Relaxed structures: Y4P2S3

In Y4P2S3, a fraction x of the P atoms was replaced by As. Every composition used one cell of 9 atoms with 2 of these sites, and the atoms and the lattice relaxed.

Y4P2S3 (P-6m2), relaxed in LDA (VASP):
{"group": "P-6m2", "cell": {"a": 8.061, "c": 3.729}, "sites": [["P", "1a", 0, 0, 0], ["P", "1e", "2/3", "1/3", 0], ["S", "3k", 0.2003, 0.4006, 0.5], ["Y", "1c", "1/3", "2/3", 0], ["Y", "3k", 0.3266, 0.1633, 0.5]]}

Y4P2S3 (P-6m2), relaxed in PBEsol (Quantum ESPRESSO):
{"group": "P-6m2", "cell": {"a": 8.116, "c": 3.76}, "sites": [["P", "1a", 0, 0, 0], ["P", "1e", "2/3", "1/3", 0], ["S", "3k", 0.2006, 0.4011, 0.5], ["Y", "1c", "1/3", "2/3", 0], ["Y", "3k", 0.3252, 0.1626, 0.5]]}

Y4P2S3 (P-6m2), relaxed in optB88-vdW (CP2K):
{"group": "P-6m2", "cell": {"a": 8.216, "c": 3.81}, "sites": [["P", "1a", 0, 0, 0], ["P", "1e", "2/3", "1/3", 0], ["S", "3k", 0.2008, 0.4015, 0.5], ["Y", "1c", "1/3", "2/3", 0], ["Y", "3k", 0.3245, 0.1622, 0.5]]}

Y4AsPS3 (P-6m2), relaxed in PBEsol (Quantum ESPRESSO):
{"group": "P-6m2", "cell": {"a": 8.123, "c": 3.791}, "sites": [["As", "1a", 0, 0, 0], ["P", "1e", "2/3", "1/3", 0], ["S", "3k", 0.2003, 0.4006, 0.5], ["Y", "1c", "1/3", "2/3", 0], ["Y", "3k", 0.3323, 0.1661, 0.5]]}

Y4AsPS3 (P-6m2), relaxed in r2SCAN (VASP):
{"group": "P-6m2", "cell": {"a": 8.217, "c": 3.868}, "sites": [["As", "1a", 0, 0, 0], ["P", "1e", "2/3", "1/3", 0], ["S", "3k", 0.2014, 0.4028, 0.5], ["Y", "1c", "1/3", "2/3", 0], ["Y", "3k", 0.3275, 0.1637, 0.5]]}

Y4AsPS3 (P-6m2), relaxed in optB88-vdW (CP2K):
{"group": "P-6m2", "cell": {"a": 8.228, "c": 3.84}, "sites": [["As", "1a", 0, 0, 0], ["P", "1e", "2/3", "1/3", 0], ["S", "3k", 0.2005, 0.4011, 0.5], ["Y", "1c", "1/3", "2/3", 0], ["Y", "3k", 0.3315, 0.1658, 0.5]]}

Y4As2S3 (P-6m2), relaxed in optB88-vdW (CP2K):
{"group": "P-6m2", "cell": {"a": 8.284, "c": 3.871}, "sites": [["As", "1a", 0, 0, 0], ["As", "1e", "2/3", "1/3", 0], ["S", "3k", 0.2013, 0.4025, 0.5], ["Y", "1c", "1/3", "2/3", 0], ["Y", "3k", 0.3236, 0.1618, 0.5]]}
